Relaxed surfaces of PbTiO3 (R-3)

Miller indices refer to the conventional cell with roughly a = 5.1 Å, c = 21.8 Å. A slab's termination, or an adsorbate's site, needn't be the most stable one. Unless it was free, the lattice is the bulk crystal's, which may come from another functional.

A (0001) slab (12 O, 4 Pb and 4 Ti atoms), relaxed in r2SCAN:
20
Lattice="5.1643 0 0 -2.5821 4.4724 0 0 0 26.2531" pbc="T T F"
Pb 0 0 7.339
O 1.899 0 8.506
O -0.95 1.644 8.506
O 1.633 2.828 8.506
Ti 2.582 1.491 9.571
Ti 0 2.982 9.58
O 3.255 0 10.648
O 0.954 1.653 10.648
O -1.627 2.819 10.648
Pb 0 0 11.809
Pb 0 2.982 14.444
O 1.627 0.162 15.605
O 4.21 1.328 15.605
O 1.909 2.982 15.605
Ti 0 0 16.673
Ti 2.582 1.491 16.683
O 3.531 0.154 17.748
O 0.95 1.337 17.748
O 3.265 2.981 17.748
Pb 0 2.982 18.915
